Relaxed point defects in La4Nd4O7S4 (Cm)

Each is one defect in a periodic cell, named by the atoms that it adds and removes. Nearby atoms may have rearranged, and its site needn't be the most stable one. Unless it was free, the lattice is the bulk crystal's, which may come from another functional.

One interstitial O atom (La12Nd12O22S12, charge -2), relaxed in r2SCAN:
58
Lattice="-6.8923 0 6.9649 6.8936 0 6.9639 -6.8929 12.0571 0.0005" pbc="T T T"
O -0.674 2.008 1.077
Nd -2.943 6.163 1.159
S -4.876 12.042 2.216
S -4.989 8.039 2.271
La -0.026 1.939 3.346
O -2.407 2.001 3.414
La -6.923 10.122 3.354
O -2.426 5.839 3.535
O -2.418 10.243 3.537
Nd -2.954 8.038 4.42
O -0.67 0 4.55
Nd 3.758 0.06 4.59
Nd -3.13 3.958 4.591
Nd -9.948 12.026 4.575
O -0.593 8.039 4.704
S -4.971 1.944 5.717
S 1.921 2.071 5.719
S 1.924 6.003 5.716
S -4.971 6.058 5.707
S -4.97 10.014 5.701
O -9.329 8.037 6.643
O -2.43 0.011 6.858
La -0.004 0.03 6.851
O 4.49 0.01 6.863
La -6.896 3.983 6.855
O -2.405 4.007 6.866
O 4.463 4.002 6.859
O -2.435 8.033 6.869
La 0 8.033 6.909
La -0.023 4.033 6.962
La -6.985 8.038 7.032
La -0.027 12.039 6.964
Nd -3.041 1.97 8.044
O -0.677 2.006 8.035
Nd 3.852 2.045 8.046
O -7.497 5.889 7.959
Nd -3.05 6.037 8.002
O -0.679 6.032 8.043
Nd -3.052 10.032 7.998
O -0.686 10.033 8.036
O -7.495 10.186 7.962
Nd -9.835 9.912 8.123
S -4.897 8.04 9.146
S 1.944 0.006 9.213
S -4.947 4.016 9.215
S 2.017 4.037 9.18
O -8.562 8.039 9.193
La -0.032 2.086 10.307
La -0.025 5.957 10.326
La -6.983 6.176 10.271
La -6.981 9.905 10.276
O -2.405 2.017 10.378
O -2.411 6.042 10.357
O -2.414 10.034 10.352
Nd -3.055 4.049 11.543
O -0.671 4.021 11.52
Nd -3.143 8.038 11.455
S -4.97 10.07 12.682

One interstitial O atom (La12Nd12O22S12, charge -4), loosely relaxed in r2SCAN:
58
Lattice="-6.8923 0 6.9649 6.8936 0 6.9639 -6.8929 12.0571 0.0005" pbc="T T T"
O -0.698 1.985 0.949
Nd -3.06 5.995 1.019
S -5.016 8.06 2.181
S -4.935 12.054 2.186
O -2.479 1.784 3.232
O -2.558 6.249 3.213
La -0.148 1.919 3.3
La -6.97 10.118 3.277
La -0.149 6.015 3.424
O -2.468 10.097 3.36
Nd 3.737 0.031 4.519
Nd -3.061 8.044 4.532
O -0.707 8.21 4.483
O -7.603 11.973 4.545
Nd -3.077 0.045 4.566
Nd -2.919 4.132 4.587
O -1.217 5.609 5.436
S -4.963 2.023 5.685
S 1.896 2.049 5.668
S 1.963 6.005 5.676
S -4.983 6.066 5.714
S -5.019 10.057 5.668
La -0.085 0.078 6.818
La -0.151 4.064 6.816
La -0.132 7.903 6.754
O -9.326 8.08 6.793
O -2.451 12.014 6.796
La -6.95 4.029 6.912
La -6.95 8.064 6.938
O -2.514 8.074 6.855
O -9.382 11.987 6.885
La -0.081 12.029 6.917
O -2.56 3.996 7.087
Nd -3.074 1.988 8
Nd 3.826 2.083 8.008
Nd -3.053 6.034 8.011
O -7.589 6.092 7.957
O -0.726 9.997 7.967
Nd -9.985 10.051 8.014
O -7.605 10.079 8.001
Nd -3.084 10.054 8.004
O -0.703 2.012 8.083
O -0.701 6.091 8.162
S 1.889 0.018 9.156
S -5.003 4.02 9.226
S 1.983 4.034 9.183
S -4.963 8.045 9.17
La -0.028 2.094 10.301
La -0.019 5.968 10.33
La -6.953 10.045 10.276
O -2.456 10.01 10.321
O -2.429 1.99 10.372
O -2.446 6.058 10.38
Nd -3.069 4.027 11.479
O -0.677 4.035 11.509
Nd -3.139 8.048 11.488
S -5.008 10.052 12.648
O -2.465 4.027 13.715

One interstitial S atom (La12Nd12O21S13, charge -2), relaxed in r2SCAN:
58
Lattice="-6.8923 0 6.9649 6.8936 0 6.9639 -6.8929 12.0571 0.0005" pbc="T T T"
Nd -2.982 6.035 1.029
O -0.666 1.997 1.079
S 1.981 0.043 2.24
S -4.971 8.043 2.273
La -0.026 1.958 3.344
La -6.943 10.158 3.34
O -2.412 2.028 3.426
O -2.418 6.01 3.467
O -2.405 10.093 3.473
Nd -3.136 4.021 4.533
Nd -3.051 0.011 4.573
O -0.68 0.018 4.586
Nd 3.755 0.009 4.571
Nd -3.055 8.036 4.555
O -0.668 8.064 4.59
S -8.359 6.194 5.615
S -4.962 1.974 5.718
S 1.926 2.019 5.705
S 1.925 6.007 5.741
S -4.946 6.058 5.666
S -4.977 10.027 5.726
O -2.401 3.978 6.791
La -6.947 4.064 6.841
O -2.443 8.068 6.843
O -2.395 12.039 6.84
O -2.445 0.03 6.864
O 4.419 3.859 6.942
La -0.018 4 6.919
La -0.003 8.037 6.882
La -6.91 12.054 6.869
La 6.864 0.008 6.972
La -6.94 8.067 6.995
O -9.381 8.257 7.064
Nd -3.053 6.012 7.927
O -0.651 6.023 7.918
Nd -3.046 2.015 8.04
O -0.672 1.989 7.999
Nd -3.046 10.02 8.031
O -0.682 10.021 8.025
Nd 3.846 1.975 8.051
Nd -9.947 10.135 8.111
O -7.549 10.14 8.104
O -7.506 5.976 8.265
S -4.96 3.981 9.193
S 1.998 4.011 9.159
S -4.883 8.048 9.212
S -4.927 12.014 9.207
O -2.475 5.903 10.067
La -0.013 1.992 10.292
La -0.042 5.937 10.267
La -6.914 9.986 10.349
O -2.414 1.93 10.353
La -6.899 6.076 10.396
O -2.409 10.067 10.371
O -0.593 3.796 11.426
Nd -2.983 4.059 11.511
Nd -3.116 8.06 11.54
S -4.961 10.08 12.687

One interstitial S atom (La12Nd12O21S13, charge -4), loosely relaxed in r2SCAN:
58
Lattice="-6.8923 0 6.9649 6.8936 0 6.9639 -6.8929 12.0571 0.0005" pbc="T T T"
Nd -3.036 5.999 1.016
O -0.681 2.02 1.108
S 1.97 0.056 2.237
S -4.97 8.048 2.271
La -0.02 2.012 3.365
O -2.409 2.111 3.433
O -2.417 6.008 3.419
O -2.415 10.088 3.433
La -7 10.236 3.358
Nd -3.143 4.056 4.535
Nd -3.062 8.044 4.507
O -0.649 8.057 4.531
O -0.619 0.192 4.64
Nd -3.139 12.016 4.584
Nd -3.02 0.097 4.659
S 1.948 2.01 5.732
S 2.008 5.997 5.659
S -5 6.088 5.697
S -5.008 10.002 5.706
S -4.958 2.034 5.761
O -2.417 3.979 6.734
O -2.457 8.052 6.705
O 4.461 0.033 6.827
La -0.01 3.983 6.898
La -6.937 4.086 6.896
La -0.048 8.065 6.932
La -6.942 12.025 6.892
O -2.444 0.151 7.005
O 4.446 3.915 6.969
La -7.016 8.054 6.95
O -9.388 8.076 7.152
O -0.556 5.974 7.701
O -0.617 10.146 7.859
Nd -2.976 6.005 7.961
Nd -3.016 10.011 8.02
Nd -9.928 10.13 8.032
O -0.665 2.029 8.062
Nd 3.85 1.964 8.08
Nd -3.017 2.129 8.126
O -7.573 6.038 8.124
O -7.565 10.078 8.13
S 1.875 0.013 9.219
S 1.985 3.975 9.158
S -5.019 4.058 9.233
S -4.937 8.042 9.236
S -1.624 7.927 9.616
O -2.053 4.798 9.664
O -2.336 10.735 10.06
La -0.026 2.025 10.336
La -0.055 5.778 10.268
La -6.91 6.112 10.347
La -6.903 9.992 10.348
O -2.4 1.863 10.434
Nd -2.979 3.964 11.562
O -0.575 3.799 11.656
Nd -3.201 8.141 11.759
S -4.936 10.161 12.702
La -0.026 0.056 13.908

One interstitial S atom (La12Nd12O21S13, charge -1, atomic moments summing to 0.4 μB), relaxed in r2SCAN:
58
Lattice="-6.8923 0 6.9649 6.8936 0 6.9639 -6.8929 12.0571 0.0005" pbc="T T T"
Nd -2.973 6.041 1.028
O -0.667 1.997 1.069
S 1.949 0.03 2.237
S -4.999 8.034 2.291
La -0.03 1.97 3.342
O -2.407 2.025 3.42
La -6.906 10.143 3.353
O -2.425 6.007 3.467
O -2.42 10.094 3.47
Nd -3.144 4.016 4.531
Nd -3.047 0.003 4.567
O -0.671 0.003 4.557
Nd 3.75 0.018 4.572
Nd -3.053 8.033 4.563
O -0.673 8.061 4.595
S -8.311 6.252 5.581
S -4.963 1.973 5.707
S 1.931 2.03 5.7
S 1.928 6.022 5.743
S -4.95 6.065 5.667
S -4.996 10.01 5.731
O -2.406 3.978 6.794
La -6.936 4.068 6.835
O -2.403 12.032 6.834
O -2.441 0.021 6.855
La -0.014 0 6.864
La 6.863 0.019 6.944
O 4.442 3.898 6.93
La -0.025 3.993 6.915
La -0.013 8.046 6.889
O -2.44 8.079 6.863
La -6.917 8.06 7.05
O -9.389 8.246 7.076
Nd -3.056 6.01 7.927
O -0.652 6.023 7.916
Nd -3.053 2.013 8.028
O -0.678 1.982 7.99
Nd 3.852 1.987 8.038
Nd -3.034 10.031 8.048
Nd -9.946 10.138 8.107
O -7.546 10.138 8.105
O -0.669 10.054 8.056
O -7.495 6.014 8.267
S 2 4.002 9.147
S -4.959 3.989 9.189
S -4.898 8.047 9.229
S -4.915 12.008 9.205
O -2.47 5.93 10.074
La -0.017 5.884 10.244
O -2.421 1.923 10.342
La -0.016 1.977 10.282
La -6.908 6.064 10.414
La -6.931 9.995 10.361
O -2.392 9.999 10.403
O -0.597 3.8 11.409
Nd -2.981 4.066 11.504
Nd -3.172 8.042 11.557
S -4.964 10.072 12.689

One interstitial S atom (La12Nd12O21S13, charge -3, atomic moments summing to 0.4 μB), loosely relaxed in r2SCAN:
58
Lattice="-6.8923 0 6.9649 6.8936 0 6.9639 -6.8929 12.0571 0.0005" pbc="T T T"
Nd -3.024 6.056 0.973
O -0.682 2.052 1.102
S 1.957 0.054 2.266
S -4.956 8.055 2.268
La -0.028 2.003 3.363
O -2.411 2.088 3.41
O -2.421 6.019 3.404
O -2.412 10.094 3.445
La -6.993 10.167 3.394
Nd -3.147 4.062 4.504
Nd -3.056 8.045 4.52
O -0.656 8.075 4.541
Nd -3.056 0.144 4.643
O -0.661 0.121 4.613
Nd -3.132 12.025 4.614
S 2.022 6.056 5.619
S 1.951 2.014 5.71
S -4.978 6.082 5.684
S -5.006 10.02 5.721
S -4.968 2.057 5.766
O -2.419 3.963 6.694
O -2.464 8.119 6.73
O 4.46 0.023 6.865
La -0.013 3.983 6.871
O 4.446 3.965 6.945
La -6.939 4.11 6.893
La -6.977 8.043 6.927
La -0.061 8.09 6.938
La -6.927 12.055 6.896
La -6.926 0.079 6.955
O -2.442 0.099 6.956
O -9.372 8.175 7.045
O -0.553 5.986 7.625
Nd -2.954 5.973 7.949
O -0.656 2.004 8.044
Nd 3.851 2.005 8.047
O -0.651 10.209 8.011
Nd -3.002 2.146 8.129
O -7.571 6.102 8.114
Nd -3.014 10.002 8.111
Nd -9.941 10.149 8.109
O -7.564 10.105 8.104
S 1.998 3.985 9.128
S 1.922 0.018 9.218
S -5.014 4.063 9.227
S -4.947 8.025 9.224
O -1.977 4.644 9.549
S -1.584 7.838 9.595
La -0.043 2.02 10.335
La -0.043 5.733 10.256
La -6.904 10.003 10.347
O -2.413 1.848 10.444
La -6.918 6.114 10.36
O -2.504 10.384 10.405
Nd -2.964 3.992 11.525
O -0.57 3.79 11.661
Nd -3.17 8.232 11.708
S -4.974 10.17 12.745

One interstitial S atom (La12Nd12O21S13, charge +1, atomic moments summing to 0.3 μB), relaxed in r2SCAN:
58
Lattice="-6.8923 0 6.9649 6.8936 0 6.9639 -6.8929 12.0571 0.0005" pbc="T T T"
La -6.921 12.053 0.072
O -0.725 1.99 1.139
Nd -3.125 5.799 1.245
S 1.882 0.064 2.328
S -5 8.05 2.353
La -0.108 1.94 3.431
La -6.98 10.03 3.445
O -2.476 2.011 3.466
O -2.447 5.938 3.51
O -2.407 10.177 3.551
O -7.625 8.028 4.536
O -0.693 8.033 4.55
Nd 3.667 0.052 4.645
Nd -3.176 3.974 4.631
Nd -3.056 8.035 4.595
Nd -10.006 12.041 4.609
O -7.635 12.028 4.629
S -4.987 6.033 5.75
S 1.85 5.951 5.703
S -5.038 1.967 5.771
S 1.864 2.025 5.775
S -4.996 10.05 5.755
La -0.08 0.019 6.932
O -2.504 0.076 6.949
O 4.396 3.937 6.93
La -6.964 4.001 6.926
O -2.449 4.011 6.884
La -6.853 8.024 6.875
O -2.45 8.046 6.89
La -0.006 8.035 6.893
S -9.562 8.061 6.918
O -2.416 12.053 6.851
La -0.06 4.029 6.982
Nd -3.069 6.012 8.024
Nd -3.059 10.054 8.028
O -0.721 2.035 8.121
Nd 3.8 1.967 8.088
Nd -3.091 2.053 8.106
O -7.605 5.97 8.077
O -0.693 6.046 8.054
O -0.686 10.043 8.073
O -7.593 10.098 8.105
Nd -10.002 10.289 8.246
S -4.996 8.034 9.136
S -4.993 4 9.245
S 1.883 0.008 9.253
S 1.886 3.955 9.265
O -2.493 5.998 10.321
La -6.95 6.054 10.35
La -6.915 9.972 10.339
O -2.505 10.061 10.326
La -0.059 2.097 10.376
La -0.073 6.045 10.388
O -2.44 1.957 10.46
Nd -3.144 8.02 11.296
Nd -3.109 4.026 11.568
O -0.723 4.036 11.561
S -5.078 10.137 12.672

La in place of one O atom (La13Nd12O20S12, charge +1), loosely relaxed in r2SCAN:
57
Lattice="-6.8923 0 6.9649 6.8936 0 6.9639 -6.8929 12.0571 0.0005" pbc="T T T"
Nd -3.08 6.07 1.095
S -4.938 8.07 2.241
S -4.798 11.948 2.244
La -6.912 10.174 3.309
O -2.446 2.02 3.491
O -2.401 5.995 3.453
La -0.146 1.977 3.681
O -0.641 8.015 4.531
Nd -3.147 4.044 4.576
Nd -3.03 8.047 4.559
Nd -9.934 12.001 4.579
Nd -3.139 12.054 4.564
O -7.57 12.023 4.659
S -4.876 1.945 5.603
S 1.923 5.989 5.691
S -4.959 6.09 5.701
S -4.97 10.018 5.69
S 1.998 2.023 5.75
O -2.332 4.011 6.848
O 4.4 4.134 6.843
La -7.056 4.274 6.757
O -2.436 8.003 6.847
La 0 7.984 6.843
O -9.29 8.071 6.807
La -0.145 11.818 6.822
O -2.455 11.951 6.84
La -6.91 8.09 6.933
O -9.264 12.043 6.912
La -6.823 12.02 6.931
La 0.06 4.025 6.982
La -6.019 2.048 8.047
Nd -2.821 1.973 8.039
Nd -3.013 6.036 8.021
O -0.636 6.029 8.019
O -7.623 6.16 8.044
O -0.713 9.927 8.006
Nd -9.898 10.045 8.046
O -0.539 1.999 8.066
Nd 3.929 2.031 8.054
Nd -3.075 9.993 8.05
O -7.526 10.055 8.058
S 2.013 4.037 9.206
S -4.924 8.006 9.178
S -4.854 4.156 9.282
S -4.908 12.036 9.25
La 0.006 6.017 10.286
La -6.92 6.063 10.294
La -6.869 9.95 10.321
O -2.331 1.944 10.369
La 0.037 2.094 10.391
O -2.372 6.105 10.354
O -2.379 9.976 10.385
O -9.245 10.081 10.405
O -0.686 4.094 11.431
Nd -3.037 4.015 11.512
Nd -3.131 8.019 11.513
S -4.948 10.025 12.679

La in place of one O atom (La13Nd12O20S12, charge -1), loosely relaxed in r2SCAN:
57
Lattice="-6.8923 0 6.9649 6.8936 0 6.9639 -6.8929 12.0571 0.0005" pbc="T T T"
O -0.553 2.108 1.135
Nd -3.017 6.071 1.118
S 1.993 0.006 2.144
S -4.921 8.033 2.263
La 0.029 1.955 3.376
La -6.865 10.12 3.37
O -2.345 2.136 3.54
O -2.383 6.036 3.451
Nd -2.96 12.047 4.202
Nd -9.929 12.056 4.47
O -0.663 0.002 4.554
Nd -3.121 4.081 4.595
O -0.634 8.023 4.578
Nd -2.996 8.087 4.605
S -4.987 1.977 5.677
S 1.863 2.176 5.665
S 1.947 5.986 5.741
S -4.947 6.073 5.744
S -5.032 9.883 5.666
O -2.388 4.036 6.841
O -9.277 8.017 6.838
O -9.389 12.052 6.806
La 3.044 0.008 6.86
La -6.857 4.031 6.867
O -2.375 7.898 6.909
La 0.037 8.021 6.87
La -7.07 12.052 6.862
La 6.803 0.001 6.975
La -0.008 4.037 6.976
La -6.896 8.018 6.985
Nd -3.074 2.035 7.963
O -0.694 2.002 7.98
Nd -9.965 10.014 7.96
O -7.582 10.05 7.982
O -7.533 6.028 8.079
Nd -3.014 5.979 8.087
O -0.637 6.019 8.081
O -0.552 9.951 8.088
Nd 3.992 2.287 8.2
Nd -2.9 9.778 8.176
S -4.921 4.027 9.222
S 2.015 4.084 9.22
S -4.867 7.985 9.217
S 1.847 0.002 9.335
O -2.404 2.097 10.211
O -9.296 9.961 10.212
La -0.039 2.105 10.294
La 0.008 5.971 10.343
La -6.901 6.089 10.34
La -6.927 9.947 10.303
O -2.378 6.027 10.418
O -2.345 9.924 10.494
O -0.629 4.037 11.534
Nd -2.996 3.974 11.566
Nd -3.117 7.979 11.557
S -4.987 10.074 12.644
O -2.376 4.156 13.866

La in place of one O atom (La13Nd12O20S12, charge -3), relaxed in r2SCAN:
57
Lattice="-6.8923 0 6.9649 6.8936 0 6.9639 -6.8929 12.0571 0.0005" pbc="T T T"
O -0.469 2.025 1.073
Nd -2.988 6.001 1.161
S -4.893 12.052 2.157
S -4.932 8.028 2.26
La -0.013 1.996 3.368
La -6.876 10.12 3.367
O -2.423 6.182 3.489
O -2.378 1.988 3.646
Nd -2.988 12.043 4.245
Nd -3.063 4.074 4.503
Nd -9.936 12.013 4.493
O -0.638 8.024 4.592
Nd -3.014 8.1 4.623
O -7.546 12.016 4.575
S 1.84 2.192 5.587
S -4.986 1.987 5.677
S 1.935 5.986 5.727
S -4.937 6.066 5.734
S -4.999 9.948 5.689
O -2.379 4.029 6.837
O -9.289 8.037 6.843
O -9.389 12.031 6.822
La 3.051 0.137 6.933
La -6.867 4.049 6.903
O -2.387 7.914 6.929
La 0.03 8.011 6.868
La -7.056 12.04 6.86
La -0.015 4.03 6.975
La -6.902 8.038 6.958
La -0.08 12.044 6.964
Nd -3.071 2.023 7.95
O -0.691 1.986 7.968
O -7.509 6.116 8.028
Nd -9.967 10.004 7.978
O -7.591 10.055 8
Nd -3.015 5.975 8.064
O -0.642 6.021 8.073
O -0.57 9.929 8.089
Nd -2.933 9.808 8.164
Nd 4.139 2.45 8.301
S -4.912 4.028 9.197
S 1.975 4.074 9.21
S -4.875 7.972 9.216
S -5.075 12.006 9.382
O -2.404 2.088 10.199
O -9.312 9.966 10.229
La -0.036 2.086 10.308
La -6.95 6.024 10.322
La 0.017 5.973 10.344
La -6.945 9.924 10.313
O -2.378 6.03 10.39
O -2.355 9.901 10.49
Nd -2.988 3.979 11.525
O -0.608 4.033 11.503
Nd -3.1 7.959 11.564
S -4.989 10.037 12.659
O -2.369 4.188 13.734

La in place of one O atom (La13Nd12O20S12, charge -2, atomic moments summing to 0.5 μB), relaxed in r2SCAN:
57
Lattice="-6.8923 0 6.9649 6.8936 0 6.9639 -6.8929 12.0571 0.0005" pbc="T T T"
O -0.563 2.108 1.148
Nd -3.02 6.065 1.128
S 1.968 0.007 2.159
S -4.928 8.034 2.268
La 0.032 1.947 3.387
La -6.861 10.129 3.38
O -2.352 2.129 3.527
O -2.386 6.027 3.458
Nd -9.926 12.054 4.451
O -0.655 0.002 4.568
Nd -3.116 4.068 4.606
O -0.622 8.007 4.589
Nd -2.993 8.067 4.62
S -4.984 1.978 5.677
S 1.85 2.225 5.673
S -5.051 9.832 5.675
S 1.946 6.003 5.752
S -4.947 6.054 5.753
La 3.025 0.004 6.743
O -9.409 12.05 6.749
O -9.29 8.009 6.849
La -6.865 4.016 6.874
O -2.398 4.047 6.855
O -2.38 7.904 6.925
La 0.034 8.035 6.877
La -7.096 12.05 6.912
La 6.806 0.003 6.978
La -0.023 4.056 6.984
La -6.912 7.997 6.985
O -0.688 2.038 7.944
Nd -3.067 1.997 7.986
O -7.575 10.007 7.956
Nd -9.956 10.052 7.99
O -7.539 6.011 8.095
Nd -3.018 5.985 8.096
O -0.643 6.043 8.093
O -0.56 9.951 8.099
Nd 3.979 2.253 8.186
Nd -2.91 9.81 8.165
S -4.929 4.026 9.225
S 2.023 4.079 9.223
S -4.868 7.991 9.224
S 1.864 0.002 9.283
O -2.395 2.19 10.23
O -9.288 9.866 10.233
La -0.032 2.101 10.282
La 0.006 5.973 10.349
La -6.923 9.954 10.295
O -2.381 6.04 10.42
La -6.901 6.083 10.351
O -2.347 9.925 10.481
Nd -9.711 12.055 11.051
O -0.616 4.053 11.544
Nd -2.991 3.996 11.579
Nd -3.114 7.989 11.568
S -4.984 10.074 12.645
O -2.382 4.153 13.875

La in place of one S atom (La13Nd12O21S11, charge +1), loosely relaxed in r2SCAN:
57
Lattice="-6.8923 0 6.9649 6.8936 0 6.9639 -6.8929 12.0571 0.0005" pbc="T T T"
O -0.82 2.066 1.091
Nd -2.995 6.003 1.089
S -4.895 8.109 2.252
La -0.049 1.906 3.349
La -6.934 10.154 3.341
O -2.362 5.996 3.439
O -2.437 2.008 3.46
Nd 3.706 0.003 4.489
Nd -3.089 4.03 4.55
Nd -3.018 8.031 4.585
O -0.631 8.015 4.592
Nd -9.916 12.054 4.573
O -7.595 12.052 4.65
S 1.914 2.053 5.678
S -4.934 6.014 5.721
S 1.968 6.041 5.724
S -4.98 9.994 5.679
S -4.927 1.982 5.824
La 6.466 0 6.839
O -2.273 4.119 6.77
O -9.146 7.948 6.765
La -6.926 3.99 6.912
O 4.42 4.045 6.873
O -2.468 8.008 6.875
La -0.033 8.063 6.905
La -6.864 12.05 6.907
O -2.677 12.05 6.902
La 0.092 4.08 6.951
La -6.792 7.965 6.951
O -9.371 12.042 7.085
La -11.707 12.046 7.826
O -0.502 2.022 8.019
O -7.383 10.003 8.049
Nd 3.753 2.056 8.064
Nd -2.778 2.274 8.102
O -7.52 5.969 8.067
Nd -2.992 6.04 8.056
O -0.619 6.094 8.058
Nd -9.661 9.781 8.109
Nd -3.138 9.997 8.063
O -0.818 9.988 8.052
S -4.898 3.951 9.22
S 2.025 4.076 9.219
S -4.882 7.99 9.231
S 1.92 0.004 9.317
La 0.027 2.138 10.348
La 0.007 5.961 10.332
La -6.89 6.081 10.335
O -2.309 1.944 10.427
O -2.359 6.088 10.411
La -6.837 9.953 10.37
O -2.433 10.038 10.421
O -9.198 10.112 10.423
Nd -3.021 4.028 11.544
Nd -3.092 8.03 11.521
O -0.638 4.044 11.586
S -4.938 10.068 12.784

La in place of one S atom (La13Nd12O21S11, charge +3), loosely relaxed in r2SCAN:
57
Lattice="-6.8923 0 6.9649 6.8936 0 6.9639 -6.8929 12.0571 0.0005" pbc="T T T"
Nd -3.037 6.06 1.075
O -0.764 2.075 1.237
S 2.028 0.086 2.141
S -4.869 8.067 2.178
La -6.705 10.035 3.256
La 0.024 1.978 3.399
O -2.379 6.069 3.407
O -2.493 1.967 3.686
Nd -9.508 11.703 4.381
Nd -3.034 8.073 4.546
O -0.645 8.096 4.53
O -7.278 11.976 4.545
Nd 3.676 0.034 4.596
Nd -3.029 4.113 4.575
La -5.003 1.1 5.266
S 1.908 6.01 5.71
S -4.962 6.061 5.714
S -4.944 10.031 5.735
S 1.92 2.072 5.775
O -2.516 0.137 6.717
O -2.387 3.993 6.817
O -2.431 8.012 6.844
La -0.008 8.024 6.833
O -9.264 8.097 6.786
La 0.047 0.035 6.897
La -6.99 4.041 6.898
O 4.416 4.033 6.903
La -6.901 8.059 6.945
O -2.474 12.056 6.866
La 0.017 4.057 7.014
La 6.703 0.016 7.099
Nd -3.047 6.032 8.02
O -7.574 6.066 8.028
O -0.663 6.051 8.025
Nd -3.035 9.953 7.997
O -0.67 9.996 7.959
Nd -9.904 10.119 8.007
O -7.558 10.144 8.025
Nd -2.948 2.05 8.147
O -0.652 2.008 8.091
Nd 3.799 2.062 8.127
S -4.943 4.004 9.196
S 2.026 4.054 9.247
S -4.932 8.067 9.179
S 2.014 0.042 9.409
La -0.088 2.22 10.344
La -0.012 5.981 10.328
La -6.914 6.131 10.295
O -2.162 9.733 10.3
La -6.887 10.024 10.321
O -2.408 1.981 10.428
O -2.398 6.091 10.379
O -9.253 10.216 10.415
Nd -3.167 7.967 11.515
Nd -3.076 4.064 11.56
O -0.719 4.135 11.561
S -4.907 10.227 12.633

La in place of one S atom (La13Nd12O21S11, charge -1), loosely relaxed in r2SCAN:
57
Lattice="-6.8923 0 6.9649 6.8936 0 6.9639 -6.8929 12.0571 0.0005" pbc="T T T"
Nd -3.019 6.005 1.025
O -0.635 2.009 1.101
S 2.072 0.003 2.191
S -4.923 8.02 2.191
O -2.388 5.974 3.346
O -2.483 9.94 3.343
O -2.281 2.036 3.443
La 0.094 1.956 3.355
La -6.8 10.109 3.357
Nd 3.973 -0.001 4.497
Nd -3.086 4.023 4.505
Nd -2.769 0.002 4.574
O -0.493 0.002 4.59
O -0.721 7.898 4.57
Nd -3.08 8.002 4.552
S 2.005 2.014 5.721
S -4.838 2.103 5.726
S -4.946 6.016 5.668
S 1.95 6.043 5.659
S -4.887 10.042 5.723
La -6.906 3.972 6.828
O -2.357 4.083 6.764
O -9.256 7.977 6.777
La -0.015 8.082 6.831
O -2.36 0.008 6.87
O 4.467 0.003 6.906
O 4.462 3.992 6.861
La 0.017 4.07 6.87
La -6.886 7.99 6.887
O -2.431 8.059 6.867
La 0.069 0.002 7.024
O -0.668 2.089 7.869
O -7.565 9.982 7.866
Nd -3.008 2.027 7.976
Nd 3.895 2.009 8.038
O -7.541 5.96 7.972
Nd -3.015 6.045 7.995
O -0.641 6.084 7.982
Nd -9.904 10.032 7.979
Nd -2.999 10.044 8.04
O -0.636 10.045 8.068
S 2.033 4.057 9.132
S -4.843 8.005 9.135
S -4.924 4.038 9.153
La -0.131 2.326 10.195
La -7.022 9.725 10.194
O -2.482 2.118 10.306
La -0.009 6.017 10.263
La -6.909 6.052 10.253
O -2.38 6.089 10.316
O -2.283 10.024 10.41
La -5.801 12.052 11.105
Nd -3.075 4.056 11.514
O -0.717 4.155 11.523
Nd -3.089 8.037 11.47
S -4.837 9.956 12.7
La -0.014 0.001 13.896

La in place of one S atom (La13Nd12O21S11, charge -3), loosely relaxed in r2SCAN:
57
Lattice="-6.8923 0 6.9649 6.8936 0 6.9639 -6.8929 12.0571 0.0005" pbc="T T T"
La -0.155 0.034 0.39
Nd -3.005 6.033 1.065
O -0.683 2.221 1.218
S -4.892 8.058 2.23
S 2.12 0.023 2.301
La 0.051 1.927 3.417
O -2.378 6.027 3.397
O -2.386 10.056 3.421
La -6.827 10.164 3.387
O -2.323 2.108 3.597
Nd -3.124 4.055 4.547
O -0.65 7.999 4.519
Nd -9.664 12.024 4.528
Nd 4.017 0.085 4.608
Nd -3.024 8.077 4.559
O -7.381 12.051 4.747
S 1.952 6.038 5.709
S -4.961 6.07 5.688
S 1.998 2.084 5.774
S -4.875 10.039 5.755
La -6.918 3.976 6.822
O -2.421 4.061 6.772
O -9.234 8.025 6.84
O -2.451 8.045 6.842
La -0.008 8.107 6.817
O 4.406 0.026 6.942
O 4.451 4.067 6.867
O -9.275 12.047 6.885
La 0.07 0.009 7
La -0.04 4.083 6.97
La -6.866 8.03 6.951
O -0.703 2.037 7.868
Nd -3.053 2.015 7.999
O -7.532 6.023 8.027
Nd -3.028 6.048 8.013
O -0.669 6.155 7.954
O -7.516 10.008 8.04
Nd 3.889 2.05 8.112
O -0.665 9.87 8.125
Nd -9.87 10.087 8.071
Nd -2.992 10.052 8.087
S 2.109 0.02 9.202
S -4.93 4.056 9.18
S 2.053 4.093 9.155
S -4.867 8.052 9.196
La -0.151 2.375 10.167
La -0.038 5.992 10.243
O -2.493 2.117 10.31
La -6.9 6.092 10.294
O -2.403 6.136 10.338
La -6.879 10.021 10.359
O -2.295 9.945 10.48
Nd -3.063 4.071 11.517
Nd -3.078 8.034 11.547
O -0.72 4.228 11.572
La 1.013 0.348 11.764
S -4.813 10.014 12.761
